Relaxed crystal structures

Zn3FeO4 (Pmn21), relaxed in r2SCAN+U:
{"group": "Pmn2_1", "cell": {"a": 6.454, "b": 5.718, "c": 5.214}, "sites": [["Fe", "2a", 0, 0.8386, 0], ["Zn", "2a", 0, 0.174, 0.5067], ["Zn", "4b", 0.2529, 0.3328, 0.0044], ["O", "2a", 0, 0.8446, 0.3946], ["O", "2a", 0, 0.1726, 0.8876], ["O", "4b", 0.2478, 0.342, 0.3839]]}

FeAlO3 (C2/m), relaxed in r2SCAN+U:
{"group": "C2/m", "cell": {"a": 12.27, "b": 3.025, "c": 5.757, "beta": 103.06}, "sites": [["Al", "4i", 0.0887, 0, 0.7906], ["Fe", "4i", 0.3438, 0, 0.6894], ["O", "4i", 0.1574, 0, 0.095], ["O", "4i", 0.4885, 0, 0.2536], ["O", "4i", 0.8285, 0, 0.427]]}

ZnFe2O4 (P21/m), relaxed in r2SCAN+U:
{"group": "P2_1/m", "cell": {"a": 8.233, "b": 3.262, "c": 7.661, "beta": 115.81}, "sites": [["Zn", "2e", 0.1499, 0.25, 0.7595], ["Fe", "2e", 0.2299, 0.25, 0.3705], ["Fe", "2e", 0.5491, 0.25, 0.8434], ["O", "2e", 0.3733, 0.25, 0.0191], ["O", "2e", 0.9805, 0.25, 0.2742], ["O", "2e", 0.6955, 0.25, 0.7008], ["O", "2e", 0.3188, 0.25, 0.639]]}

FeAlO3 (C2/m), relaxed in r2SCAN+U:
{"group": "C2/m", "cell": {"a": 12.125, "b": 2.937, "c": 5.874, "beta": 105.09}, "sites": [["Fe", "4i", 0.0946, 0, 0.7995], ["Al", "4i", 0.3384, 0, 0.6769], ["O", "4i", 0.1656, 0, 0.1235], ["O", "4i", 0.5018, 0, 0.2585], ["O", "4i", 0.8251, 0, 0.4442]]}

Zn4Fe2O7 (P2/m), relaxed in r2SCAN+U:
{"group": "P2/m", "cell": {"a": 12.582, "b": 3.252, "c": 12.667, "beta": 118.72}, "sites": [["Zn", "2m", 0.3031, 0, 0.8082], ["Fe", "2m", 0.2015, 0, 0.5148], ["Fe", "2m", 0.4944, 0, 0.6951], ["Zn", "2n", 0.5611, 0.5, 0.9312], ["Zn", "2n", 0.0609, 0.5, 0.6395], ["Zn", "2n", 0.3639, 0.5, 0.4329], ["O", "2m", 0.336, 0, 0.6655], ["O", "2n", 0.3821, 0.5, 0.8963], ["O", "2n", 0.1121, 0.5, 0.4859], ["O", "2n", 0.5132, 0.5, 0.6208], ["O", "2m", 0.5833, 0, 0.86], ["O", "2m", 0.1295, 0, 0.7081], ["O", "2m", 0.2822, 0, 0.4212]]}

Zn4Fe2O7 (P21/m), relaxed in r2SCAN+U:
{"group": "P2_1/m", "cell": {"a": 13.564, "b": 3.264, "c": 13.564, "beta": 118.89}, "sites": [["Zn", "2e", 0.2202, 0.25, 0.73], ["Fe", "2e", 0.2803, 0.25, 0.5141], ["Fe", "2e", 0.489, 0.25, 0.7731], ["Zn", "2e", 0.4031, 0.75, 0.9251], ["Zn", "2e", 0.0805, 0.75, 0.4957], ["Zn", "2e", 0.511, 0.75, 0.5909], ["O", "2e", 0.3379, 0.25, 0.668], ["O", "2e", 0.2556, 0.75, 0.8131], ["O", "2e", 0.2026, 0.75, 0.459], ["O", "2e", 0.5448, 0.75, 0.7437], ["O", "2e", 0.4923, 0.25, 0.9128], ["O", "2e", 0.0878, 0.25, 0.5801], ["O", "2e", 0.4199, 0.25, 0.508]]}

ZnFe2O4 (R-3), relaxed in r2SCAN+U:
{"group": "R-3", "cell": {"a": 14.359, "c": 9.602}, "sites": [["Zn", "18f", 0.1902, 0.9768, 0.75], ["Fe", "18f", 0.1924, 0.9783, 0.4166], ["Fe", "18f", 0.1931, 0.979, 0.0833], ["O", "18f", 0.2102, 0.1229, 0.7502], ["O", "18f", 0.3361, 0.0007, 0.75], ["O", "18f", 0.1181, 0.9062, 0.9223], ["O", "18f", 0.1178, 0.9066, 0.5778]]}

ZnFe2O4 (R-3), relaxed in HSE06:
{"group": "R-3", "cell": {"a": 14.367, "c": 9.609}, "sites": [["Zn", "18f", 0.1911, 0.9789, 0.7502], ["Fe", "18f", 0.1934, 0.981, 0.4165], ["Fe", "18f", 0.1936, 0.9806, 0.0834], ["O", "18f", 0.2085, 0.1245, 0.7499], ["O", "18f", 0.3372, 0.0008, 0.75], ["O", "18f", 0.1187, 0.9072, 0.9236], ["O", "18f", 0.1191, 0.9084, 0.5764]]}

Zn4Fe2O7 (C2/m), relaxed in r2SCAN+U:
{"group": "C2/m", "cell": {"a": 21.011, "b": 3.279, "c": 12.495, "beta": 100.53}, "sites": [["Zn", "4i", 0.17, 0, 0.7021], ["Fe", "4i", 0.0131, 0, 0.6957], ["Fe", "4i", 0.105, 0, 0.9362], ["Zn", "4i", 0.7331, 0, 0.9012], ["Zn", "4i", 0.5744, 0, 0.5142], ["Zn", "4i", 0.4652, 0, 0.882], ["O", "4i", 0.0921, 0, 0.7885], ["O", "4i", 0.7125, 0, 0.7517], ["O", "4i", 0.4931, 0, 0.6185], ["O", "4i", 0.5668, 0, 0.9794], ["O", "4i", 0.1955, 0, 0.9736], ["O", "4i", 0.1068, 0, 0.5674], ["O", "4i", 0.9614, 0, 0.807]]}

Zn4FeAlO7 (P2/m), relaxed in r2SCAN+U:
{"group": "P2/m", "cell": {"a": 12.595, "b": 3.192, "c": 12.289, "beta": 116.94}, "sites": [["Zn", "2m", 0.3024, 0, 0.8096], ["Fe", "2m", 0.2009, 0, 0.5102], ["Al", "2m", 0.482, 0, 0.6883], ["Zn", "2n", 0.5585, 0.5, 0.9248], ["Zn", "2n", 0.0592, 0.5, 0.643], ["Zn", "2n", 0.364, 0.5, 0.4209], ["O", "2m", 0.334, 0, 0.6607], ["O", "2n", 0.3821, 0.5, 0.8998], ["O", "2n", 0.1098, 0.5, 0.4793], ["O", "2n", 0.5035, 0.5, 0.6223], ["O", "2m", 0.5739, 0, 0.8431], ["O", "2m", 0.1316, 0, 0.7116], ["O", "2m", 0.2821, 0, 0.412]]}
